Relaxed crystal structures

Ga2Ge2O7 (C2/m), relaxed in r2SCANh:
{"group": "C2/m", "cell": {"a": 6.113, "b": 8.408, "c": 4.873, "beta": 102.07}, "sites": [["Ga", "4g", 0, 0.3093, 0], ["Ge", "4i", 0.2477, 0, 0.395], ["O", "2c", 0, 0, 0.5], ["O", "4i", 0.4285, 0, 0.7354], ["O", "8j", 0.236, 0.1768, 0.2016]]}

Ga2Ti2O7 (C2/c), relaxed in r2SCAN:
{"group": "C2/c", "cell": {"a": 6.69, "b": 8.267, "c": 10.494, "beta": 110.39}, "sites": [["Ga", "8f", 0.3099, 0.0741, 0.5136], ["Ti", "8f", 0.2836, 0.7248, 0.2995], ["O", "4e", 0, 0.7575, 0.25], ["O", "8f", 0.1865, 0.9628, 0.6161], ["O", "8f", 0.3868, 0.9018, 0.4145], ["O", "8f", 0.1684, 0.7856, 0.8696]]}

Ga2Ge2O7 (P-1), relaxed in r2SCAN:
{"group": "P-1", "cell": {"a": 5.403, "b": 6.861, "c": 6.708, "alpha": 63.94, "beta": 103.89, "gamma": 108.1}, "sites": [["Ge", "2i", 0.2229, 0.0847, 0.1376], ["Ge", "2i", 0.2215, 0.5885, 0.1307], ["Ga", "2i", 0.6946, 0.2455, 0.4047], ["Ga", "2i", 0.6966, 0.7513, 0.3891], ["O", "2i", 0.1005, 0.8521, 0.0262], ["O", "2i", 0.5751, 0.7365, 0.1036], ["O", "2i", 0.8697, 0.4219, 0.1518], ["O", "2i", 0.3341, 0.3061, 0.2628], ["O", "2i", 0.5231, 0.9852, 0.3209], ["O", "2i", 0.0462, 0.889, 0.3872], ["O", "2i", 0.2797, 0.5573, 0.4336]]}

Ga2Ge2O7 (P21/c), relaxed in r2SCAN:
{"group": "P2_1/c", "cell": {"a": 6.421, "b": 8.211, "c": 9.184, "beta": 100.61}, "sites": [["Ga", "4e", 0.1495, 0.123, 0.4644], ["Ga", "4e", 0.302, 0.3934, 0.6793], ["Ge", "4e", 0.3551, 0.7527, 0.5365], ["Ge", "4e", 0.1903, 0.0232, 0.8117], ["O", "4e", 0.6035, 0.1271, 0.1214], ["O", "4e", 0.4212, 0.1265, 0.3935], ["O", "4e", 0.1668, 0.3607, 0.4683], ["O", "4e", 0.2656, 0.3515, 0.1752], ["O", "4e", 0.6938, 0.383, 0.3336], ["O", "4e", 0.0305, 0.0984, 0.2528], ["O", "4e", 0.8586, 0.3874, 0.0084]]}
